Relaxed crystal structures

BaTa5Ni3 (P4/nmm), relaxed in r2SCAN:
{"group": "P4/nmm", "origin": 2, "cell": {"a": 4.521, "c": 16.483}, "sites": [["Ba", "2c", 0.25, 0.25, 0.0712], ["Ta", "2c", 0.25, 0.25, 0.2913], ["Ta", "2c", 0.25, 0.25, 0.4996], ["Ta", "2c", 0.25, 0.25, 0.7113], ["Ta", "4f", 0.75, 0.25, 0.3969], ["Ni", "2c", 0.25, 0.25, 0.8606], ["Ni", "4f", 0.75, 0.25, 0.2116]]}

BaTa5Ni3 (C2/m), relaxed in r2SCAN:
{"group": "C2/m", "cell": {"a": 8.675, "b": 4.831, "c": 74.424, "beta": 88.86}, "sites": [["Ni", "4g", 0, 0.25, 0], ["Ni", "8j", -0.0101, 0.25, 0.0592], ["Ni", "8j", -0.0203, 0.25, 0.1183], ["Ni", "8j", -0.0304, 0.25, 0.1775], ["Ni", "8j", -0.0405, 0.25, 0.2366], ["Ni", "8j", -0.0508, 0.2501, 0.2961], ["Ni", "4i", 0.1998, 0, 0.2965], ["Ta", "4i", 0.7482, 0, 0.0108], ["Ta", "4i", 0.0855, 0, 0.0296], ["Ta", "4i", 0.4043, 0, 0.0296], ["Ta", "4i", 0.7417, 0, 0.0484], ["Ta", "4i", 0.238, 0, 0.07], ["Ta", "4i", 0.5754, 0, 0.0887], ["Ta", "4i", 0.8942, 0, 0.0887], ["Ta", "4i", 0.2316, 0, 0.1075], ["Ta", "4i", 0.7279, 0, 0.1291], ["Ta", "4i", 0.0653, 0, 0.1479], ["Ta", "4i", 0.3841, 0, 0.1479], ["Ta", "4i", 0.7215, 0, 0.1666], ["Ta", "4i", 0.2178, 0, 0.1883], ["Ta", "4i", 0.5549, 0, 0.2071], ["Ta", "4i", 0.8741, 0, 0.2071], ["Ta", "4i", 0.2113, 0, 0.226], ["Ta", "4i", 0.7076, 0, 0.2475], ["Ta", "4i", 0.043, 0, 0.2661], ["Ta", "4i", 0.3662, 0, 0.266], ["Ta", "4i", 0.7014, 0, 0.2845], ["Ba", "4i", 0.6901, 0, 0.3292], ["Ba", "4i", 0.358, 0, 0.3806], ["Ba", "4i", 0.6709, 0, 0.4286], ["Ba", "4i", 0.342, 0, 0.4767]]}

BaTa5Ni3 (C2/m), relaxed in r2SCAN:
{"group": "C2/m", "cell": {"a": 8.674, "b": 4.823, "c": 37.065, "beta": 89.14}, "sites": [["Ta", "4i", 0.3406, 0, 0], ["Ta", "4i", -0.0024, 0, 0.0377], ["Ni", "8j", 0.2462, 0.25, 0.0594], ["Ni", "8j", 0.2386, 0.25, 0.1783], ["Ni", "8j", 0.2304, 0.2495, 0.2959], ["Ta", "4i", 0.4948, 0, 0.0812], ["Ta", "4i", 0.1523, 0, 0.119], ["Ta", "4i", 0.8325, 0, 0.119], ["Ta", "4i", 0.49, 0, 0.1567], ["Ta", "4i", -0.0127, 0, 0.1999], ["Ta", "4i", 0.3238, 0, 0.2375], ["Ta", "4i", 0.646, 0, 0.2375], ["Ta", "4i", -0.0184, 0, 0.2729], ["Ba", "4i", 0.4778, 0, 0.3477], ["Ba", "4i", 0.1573, 0, 0.4519]]}

BaTa5Ni3 (Cmme), relaxed in r2SCAN:
{"group": "Cmme", "cell": {"a": 4.987, "b": 8.433, "c": 18.875}, "sites": [["Ta", "4a", 0.25, 0, 0], ["Ta", "4g", 0, 0.75, 0.075], ["Ta", "8m", 0, 0.0835, 0.1428], ["Ta", "4g", 0, 0.75, 0.215], ["Ni", "8l", 0.25, 0, 0.2606], ["Ni", "4g", 0, 0.25, 0.2621], ["Ba", "4g", 0, 0.75, 0.3888]]}

BaTa4Ni4 (Cmme), no spin, relaxed in r2SCAN:
{"group": "Cmme", "cell": {"a": 4.824, "b": 8.526, "c": 18.219}, "sites": [["Ni", "4a", 0.25, 0, 0], ["Ta", "4g", 0, 0.75, 0.0447], ["Ta", "8m", 0, 0.0873, 0.1212], ["Ta", "4g", 0, 0.75, 0.1971], ["Ni", "8l", 0.25, 0, 0.2452], ["Ni", "4g", 0, 0.25, 0.2467], ["Ba", "4g", 0, 0.75, 0.3801]]}

BaTa5Ni3 (R-3m), relaxed in r2SCAN:
{"group": "R-3m", "cell": {"a": 5.373, "c": 38.589}, "sites": [["Ba", "6c", 0, 0, 0.0638], ["Ta", "6c", 0, 0, 0.1567], ["Ta", "3b", 0, 0, 0.5], ["Ta", "6c", 0, 0, 0.2691], ["Ta", "6c", 0, 0, 0.3988], ["Ta", "9e", 0.5, 0, 0], ["Ni", "18h", 0.5114, 0.4886, 0.1204]]}

BaTa5Ni3 (Pbcm), relaxed in r2SCAN:
{"group": "Pbcm", "cell": {"a": 47.246, "b": 6.183, "c": 4.846}, "sites": [["Ba", "4d", 0.039, 0.0009, 0.25], ["Ba", "4d", 0.1204, 0.5083, 0.25], ["Ta", "4d", 0.1875, 0.4045, 0.25], ["Ta", "4d", 0.2276, 0.0879, 0.25], ["Ta", "4d", 0.2491, 0.5953, 0.25], ["Ta", "4d", 0.2915, 0.9075, 0.25], ["Ta", "4d", 0.3153, 0.4104, 0.25], ["Ta", "4d", 0.357, 0.0916, 0.25], ["Ta", "4d", 0.3809, 0.591, 0.25], ["Ta", "4d", 0.4226, 0.9093, 0.25], ["Ta", "4d", 0.4464, 0.4091, 0.25], ["Ta", "4d", 0.4881, 0.091, 0.25], ["Ni", "4c", 0.2711, 0.25, 0], ["Ni", "4c", 0.4018, 0.25, 0], ["Ni", "4c", 0.5328, 0.25, 0], ["Ni", "4c", 0.6638, 0.25, 0], ["Ni", "4c", 0.7973, 0.25, 0], ["Ni", "4d", 0.1712, 0.0023, 0.25]]}
